Relaxed structures: Fm-3m Cu(110) on Pnma SrTa2O6(001)

9 cells of Cu(110) on 1 of SrTa2O6(001), with [1-1-4] along [010]; the film is strained by +2.8% and +0.7% in the plane and −0.8% along its normal. The learned potential PET-MAD placed the film on the substrate, for up to three pairs of terminations. DFT then relaxed up to 6 Å on each side of the interface, with the rest of the substrate held and the rest of the film rigid, and the same atoms of each slab alone.

The interface (90 Cu, 84 O, 14 Sr and 28 Ta atoms), relaxed in r2SCAN+rVV10:
216
Lattice="7.6219 0 0 0 11.0044 0 0 0 44.8" pbc="T T F"
O 3.934 0.218 6.61
O 7.494 0.217 6.61
O 1.905 9.257 6.921
O 3.982 3.354 7.059
O 7.449 3.351 7.056
O 5.716 9.223 7.446
Ta 0.06 9.558 7.579
Ta 3.753 9.558 7.58
Ta 3.825 1.732 7.837
Ta 7.607 1.731 7.837
Sr 1.907 5.902 7.763
O 1.904 1.527 7.945
Sr 5.717 4.84 8.045
O 5.715 1.452 8.406
O 0.263 7.701 8.399
O 3.546 7.703 8.399
O 0.224 10.488 9.122
O 3.588 10.488 9.122
O 0.261 5.182 9.307
O 3.55 5.183 9.307
O 0.241 2.304 9.804
O 3.566 2.304 9.804
O 5.716 6.854 9.754
Ta 3.864 7.095 10.29
Ta 7.575 7.096 10.29
O 5.717 3.938 10.403
Sr 5.716 10.75 10.373
O 1.906 7.097 10.578
Sr 1.905 0.522 10.692
Ta 0.034 3.92 10.766
Ta 3.782 3.919 10.764
O 1.906 4.041 11.336
O 4.197 8.655 11.325
O 7.237 8.655 11.324
O 4.046 5.788 11.753
O 7.387 5.788 11.752
O 4.075 0.266 12.125
O 7.357 0.266 12.125
O 4.194 3.161 12.568
O 7.239 3.161 12.568
O 1.905 9.575 12.56
Sr 1.905 5.937 13.135
Ta 0.03 9.436 13.137
Ta 3.781 9.436 13.137
O 1.905 1.617 13.167
O 5.716 9.388 13.532
Ta 3.841 1.568 13.562
Ta 7.592 1.568 13.562
Sr 5.716 5.067 13.564
O 5.716 1.429 14.139
O 0.383 7.843 14.131
O 3.428 7.843 14.131
O 0.264 10.739 14.573
O 3.547 10.739 14.573
O 0.264 5.237 14.929
O 3.547 5.237 14.929
O 0.383 2.341 15.372
O 3.428 2.341 15.372
O 5.716 6.931 15.364
Ta 3.841 7.07 15.941
Ta 7.592 7.07 15.941
Sr 5.716 10.569 15.939
O 5.716 3.886 15.971
O 1.905 7.119 16.336
Sr 1.905 0.435 16.368
Ta 0.03 3.934 16.366
Ta 3.781 3.934 16.366
O 1.905 4.073 16.943
O 4.194 8.664 16.935
O 7.239 8.664 16.935
O 4.075 5.768 17.378
O 7.357 5.768 17.378
O 4.075 0.266 17.733
O 7.357 0.266 17.733
O 4.194 3.161 18.176
O 7.239 3.161 18.176
O 1.905 9.575 18.168
Sr 1.905 5.937 18.743
Ta 0.03 9.436 18.745
Ta 3.781 9.436 18.745
O 1.905 1.617 18.775
O 5.716 9.388 19.14
Ta 3.841 1.568 19.17
Ta 7.592 1.568 19.17
Sr 5.716 5.067 19.172
O 5.716 1.429 19.747
O 0.383 7.843 19.739
O 3.428 7.843 19.739
O 0.264 10.739 20.182
O 3.547 10.739 20.182
O 3.554 5.216 20.547
O 0.265 5.233 20.561
O 3.427 2.345 20.982
O 0.38 2.361 20.979
O 5.72 6.919 20.999
Ta 3.83 7.067 21.541
O 5.716 3.878 21.635
Ta 7.598 7.085 21.553
Sr 5.724 10.6 21.596
Sr 1.911 0.385 21.9
Ta 0.025 3.937 21.997
Ta 3.765 3.924 22.002
O 1.909 7.092 21.955
O 4.157 8.712 22.434
O 7.338 8.742 22.445
O 1.905 4.065 22.582
O 4.045 5.768 22.995
O 7.355 5.8 23.014
O 3.987 0.434 23.296
O 7.463 0.502 23.297
O 1.943 9.61 23.744
O 4.182 3.18 23.842
O 7.287 3.238 23.855
Ta 3.802 9.313 24.331
Ta 0.058 9.388 24.339
Sr 1.876 5.978 24.419
O 5.751 9.506 24.418
Sr 5.647 5.165 24.721
Ta 3.885 1.521 24.796
Ta 0.004 1.589 24.802
O 1.948 1.867 24.909
O 3.611 7.676 25.149
O 0.341 7.809 25.229
O 5.746 1.524 25.38
O 3.647 10.672 25.715
O 0.323 10.787 25.665
Cu 2.246 2.356 27.106
Cu 3.903 7.207 27.091
Cu 3.128 4.738 27.21
Cu 0.57 8.245 27.189
Cu 4.732 9.753 27.236
Cu 5.686 1.162 27.323
Cu 6.625 3.533 27.265
Cu 7.378 5.878 27.288
Cu 1.417 10.778 27.272
Cu 4.365 2.951 28.309
Cu 1.052 4.129 28.349
Cu 5.225 5.36 28.273
Cu 6.021 7.803 28.315
Cu 3.498 0.543 28.412
Cu 0.207 1.688 28.384
Cu 1.872 6.525 28.374
Cu 2.661 8.984 28.426
Cu 6.895 10.204 28.414
Cu 2.273 2.312 29.613
Cu 3.972 7.169 29.572
Cu 0.557 8.388 29.593
Cu 4.789 9.631 29.625
Cu 5.664 1.066 29.659
Cu 6.483 3.51 29.655
Cu 3.131 4.742 29.659
Cu 7.338 5.974 29.663
Cu 1.427 10.842 29.655
Cu 3.539 0.455 30.892
Cu 0.158 1.677 30.883
Cu 4.38 2.898 30.868
Cu 0.995 4.128 30.86
Cu 5.231 5.348 30.855
Cu 1.849 6.573 30.876
Cu 6.071 7.802 30.864
Cu 2.696 9.002 30.891
Cu 6.932 10.231 30.887
Cu 5.658 1.069 32.12
Cu 2.268 2.284 32.107
Cu 6.503 3.508 32.122
Cu 3.115 4.738 32.122
Cu 7.344 5.96 32.121
Cu 3.967 7.177 32.096
Cu 0.572 8.404 32.099
Cu 4.812 9.626 32.108
Cu 1.423 10.841 32.122
Cu 3.538 0.455 33.366
Cu 0.151 1.678 33.366
Cu 4.385 2.9 33.366
Cu 0.998 4.123 33.366
Cu 5.232 5.346 33.366
Cu 1.845 6.568 33.366
Cu 6.079 7.791 33.366
Cu 2.691 9.014 33.366
Cu 6.926 10.236 33.366
Cu 5.656 1.067 34.593
Cu 2.268 2.29 34.593
Cu 6.503 3.513 34.593
Cu 3.115 4.735 34.593
Cu 7.35 5.958 34.593
Cu 3.962 7.181 34.593
Cu 0.575 8.403 34.593
Cu 4.809 9.626 34.593
Cu 1.422 10.849 34.593
Cu 3.539 0.458 35.814
Cu 0.152 1.68 35.814
Cu 4.386 2.903 35.814
Cu 0.999 4.126 35.814
Cu 5.233 5.348 35.814
Cu 1.845 6.571 35.814
Cu 6.08 7.794 35.814
Cu 2.692 9.017 35.814
Cu 6.927 10.239 35.814
Cu 5.655 1.066 37.11
Cu 2.268 2.289 37.11
Cu 6.502 3.511 37.11
Cu 3.115 4.734 37.11
Cu 7.349 5.957 37.11
Cu 3.962 7.18 37.11
Cu 0.574 8.402 37.11
Cu 4.808 9.625 37.11
Cu 1.421 10.848 37.11
Cu 3.537 0.453 38.218
Cu 0.15 1.676 38.218
Cu 4.384 2.899 38.218
Cu 0.997 4.122 38.218
Cu 5.231 5.344 38.218
Cu 1.843 6.567 38.218
Cu 6.078 7.79 38.218
Cu 2.69 9.012 38.218
Cu 6.925 10.235 38.218

The slab of Pnma SrTa2O6(001) alone (84 O, 14 Sr and 28 Ta atoms), relaxed in r2SCAN+rVV10:
126
Lattice="7.6219 0 0 0 11.0044 0 0 0 33.6" pbc="T T F"
O 3.934 0.218 7.253
O 7.494 0.217 7.253
O 1.905 9.257 7.565
O 3.982 3.354 7.702
O 7.449 3.351 7.7
O 5.716 9.223 8.09
Ta 0.06 9.558 8.223
Ta 3.753 9.558 8.223
Sr 1.907 5.902 8.407
Ta 3.825 1.732 8.481
Ta 7.607 1.731 8.48
O 1.904 1.527 8.588
Sr 5.717 4.84 8.688
O 5.715 1.452 9.05
O 0.263 7.701 9.043
O 3.546 7.703 9.043
O 0.224 10.488 9.765
O 3.588 10.488 9.766
O 0.261 5.182 9.951
O 3.55 5.183 9.951
O 0.241 2.304 10.447
O 3.566 2.304 10.448
O 5.716 6.854 10.397
Ta 3.864 7.095 10.933
Ta 7.575 7.096 10.933
O 5.717 3.938 11.047
Sr 5.716 10.75 11.017
O 1.906 7.097 11.222
Sr 1.905 0.522 11.335
Ta 0.034 3.92 11.409
Ta 3.782 3.919 11.408
O 1.906 4.041 11.979
O 4.197 8.655 11.969
O 7.237 8.655 11.968
O 4.046 5.788 12.396
O 7.387 5.788 12.396
O 4.075 0.266 12.769
O 7.357 0.266 12.769
O 4.194 3.161 13.211
O 7.239 3.161 13.211
O 1.905 9.575 13.203
O 1.905 1.617 13.81
Sr 1.905 5.937 13.779
Ta 0.03 9.436 13.781
Ta 3.781 9.436 13.781
Ta 3.841 1.568 14.205
Ta 7.592 1.568 14.205
Sr 5.716 5.067 14.207
O 5.716 9.388 14.176
O 5.716 1.429 14.782
O 0.383 7.843 14.774
O 3.428 7.843 14.774
O 0.264 10.739 15.217
O 3.547 10.739 15.217
O 0.264 5.237 15.573
O 3.547 5.237 15.573
O 0.383 2.341 16.016
O 3.428 2.341 16.016
O 5.716 6.931 16.008
O 5.716 3.886 16.614
Ta 3.841 7.07 16.585
Ta 7.592 7.07 16.585
Sr 5.716 10.569 16.583
Sr 1.905 0.435 17.011
Ta 0.03 3.934 17.009
Ta 3.781 3.934 17.009
O 1.905 7.119 16.98
O 1.905 4.073 17.586
O 4.194 8.664 17.578
O 7.239 8.664 17.578
O 4.075 5.768 18.021
O 7.357 5.768 18.021
O 4.075 0.266 18.377
O 7.357 0.266 18.377
O 4.194 3.161 18.82
O 7.239 3.161 18.82
O 1.905 9.575 18.812
O 1.905 1.617 19.418
Sr 1.905 5.937 19.387
Ta 0.03 9.436 19.389
Ta 3.781 9.436 19.389
Ta 3.841 1.568 19.813
Ta 7.592 1.568 19.813
Sr 5.716 5.067 19.816
O 5.716 9.388 19.784
O 5.716 1.429 20.391
O 0.383 7.843 20.383
O 3.428 7.843 20.383
O 0.264 10.739 20.825
O 3.547 10.739 20.825
O 0.238 5.226 21.209
O 3.573 5.226 21.209
O 0.392 2.353 21.628
O 3.419 2.353 21.628
O 5.717 6.973 21.628
Ta 3.84 7.087 22.182
Ta 7.594 7.087 22.183
Sr 5.717 10.508 22.244
O 5.717 3.881 22.35
Sr 1.906 0.278 22.564
O 1.906 7.078 22.574
Ta 0.047 3.912 22.663
Ta 3.764 3.912 22.663
O 4.062 8.709 23.14
O 7.371 8.709 23.14
O 1.906 4.14 23.204
O 4.076 5.81 23.645
O 7.357 5.81 23.645
O 4.026 0.501 23.855
O 7.408 0.501 23.855
O 4.083 3.281 24.541
O 7.351 3.281 24.541
O 1.906 9.578 24.521
Sr 1.906 6.145 24.899
O 5.717 9.482 25.016
Ta 0.019 9.288 25.097
Ta 3.792 9.288 25.097
Sr 5.717 5.099 25.206
Ta 3.87 1.444 25.393
Ta 7.563 1.444 25.393
O 1.906 1.791 25.536
O 0.193 7.671 25.875
O 3.618 7.671 25.875
O 5.717 1.748 26.052
O 0.13 10.782 26.352
O 3.682 10.782 26.352

The strained slab of Fm-3m Cu(110) alone (90 Cu atoms), relaxed in r2SCAN+rVV10:
90
Lattice="7.6219 0 0 0 11.0044 0 0 0 24" pbc="T T F"
Cu 5.672 1.057 6.497
Cu 2.284 2.28 6.497
Cu 6.519 3.502 6.497
Cu 3.131 4.725 6.497
Cu 7.365 5.948 6.497
Cu 3.978 7.171 6.497
Cu 0.59 8.393 6.497
Cu 4.825 9.616 6.497
Cu 1.437 10.839 6.497
Cu 3.555 0.446 7.605
Cu 0.167 1.669 7.605
Cu 4.401 2.891 7.605
Cu 1.014 4.114 7.605
Cu 5.248 5.337 7.605
Cu 1.861 6.559 7.605
Cu 6.095 7.782 7.605
Cu 2.708 9.005 7.605
Cu 6.942 10.227 7.605
Cu 5.672 1.057 8.898
Cu 2.284 2.28 8.898
Cu 6.519 3.503 8.898
Cu 3.131 4.725 8.898
Cu 7.365 5.948 8.898
Cu 3.978 7.171 8.898
Cu 0.591 8.393 8.898
Cu 4.825 9.616 8.898
Cu 1.437 10.839 8.898
Cu 3.555 0.445 10.126
Cu 0.167 1.668 10.126
Cu 4.401 2.891 10.126
Cu 1.014 4.114 10.126
Cu 5.248 5.336 10.126
Cu 1.861 6.559 10.126
Cu 6.095 7.782 10.126
Cu 2.708 9.004 10.126
Cu 6.942 10.227 10.126
Cu 5.671 1.056 11.372
Cu 2.284 2.279 11.372
Cu 6.518 3.502 11.372
Cu 3.131 4.725 11.372
Cu 7.365 5.947 11.372
Cu 3.978 7.17 11.372
Cu 0.59 8.393 11.372
Cu 4.825 9.615 11.372
Cu 1.437 10.838 11.372
Cu 3.554 0.445 12.618
Cu 0.167 1.667 12.618
Cu 4.401 2.89 12.618
Cu 1.014 4.113 12.618
Cu 5.248 5.336 12.618
Cu 1.86 6.558 12.618
Cu 6.095 7.781 12.618
Cu 2.707 9.004 12.618
Cu 6.942 10.226 12.618
Cu 5.672 1.057 13.845
Cu 2.284 2.28 13.845
Cu 6.519 3.503 13.845
Cu 3.131 4.725 13.845
Cu 7.366 5.948 13.845
Cu 3.978 7.171 13.845
Cu 0.591 8.393 13.845
Cu 4.825 9.616 13.845
Cu 1.437 10.839 13.845
Cu 3.555 0.448 15.067
Cu 0.167 1.67 15.067
Cu 4.402 2.893 15.067
Cu 1.014 4.116 15.067
Cu 5.249 5.338 15.067
Cu 1.861 6.561 15.067
Cu 6.096 7.784 15.067
Cu 2.708 9.007 15.067
Cu 6.943 10.229 15.067
Cu 5.671 1.056 16.362
Cu 2.284 2.279 16.362
Cu 6.518 3.501 16.362
Cu 3.131 4.724 16.362
Cu 7.365 5.947 16.362
Cu 3.977 7.17 16.362
Cu 0.59 8.392 16.362
Cu 4.824 9.615 16.362
Cu 1.437 10.838 16.362
Cu 3.553 0.443 17.471
Cu 0.165 1.666 17.471
Cu 4.4 2.889 17.471
Cu 1.012 4.112 17.471
Cu 5.247 5.334 17.471
Cu 1.859 6.557 17.471
Cu 6.094 7.78 17.471
Cu 2.706 9.002 17.471
Cu 6.941 10.225 17.471
